Relaxed crystal structures

La3AgGeSe7 (P63), relaxed in r2SCAN:
{"group": "P6_3", "cell": {"a": 10.904, "c": 6.153}, "sites": [["La", "6c", 0.1269, 0.3575, 0.25], ["Ag", "2a", 0, 0, 0.2927], ["Ge", "2b", "1/3", "2/3", 0.662], ["Se", "6c", 0.2668, 0.1722, 0.2657], ["Se", "6c", 0.5206, 0.1054, 0.0082], ["Se", "2b", "1/3", "2/3", 0.0403]]}

AgInGeSe4 (I-4), relaxed in r2SCAN:
{"group": "I-4", "cell": {"a": 6.099, "c": 10.598}, "sites": [["Ag", "2a", 0, 0, 0], ["Ge", "2d", 0, 0.5, 0.75], ["In", "2b", 0, 0, 0.5], ["Se", "8g", 0.7561, 0.7383, 0.858]]}

AgInGeSe4 (I-4), relaxed in r2SCAN:
{"group": "I-4", "cell": {"a": 5.608, "c": 11.973}, "sites": [["Ag", "2a", 0, 0, 0], ["Ge", "2d", 0, 0.5, 0.75], ["In", "2c", 0, 0.5, 0.25], ["Se", "8g", 0.7441, 0.7048, 0.8768]]}

AgInGeSe4 (Pnma), relaxed in r2SCAN:
{"group": "Pnma", "cell": {"a": 13.577, "b": 8.039, "c": 6.566}, "sites": [["Ag", "4a", 0, 0, 0], ["In", "4c", 0.2718, 0.25, 0.9825], ["Ge", "4c", 0.092, 0.25, 0.422], ["Se", "4c", 0.0944, 0.25, 0.7773], ["Se", "4c", 0.4309, 0.25, 0.2208], ["Se", "8d", 0.1708, 0.0247, 0.2444]]}
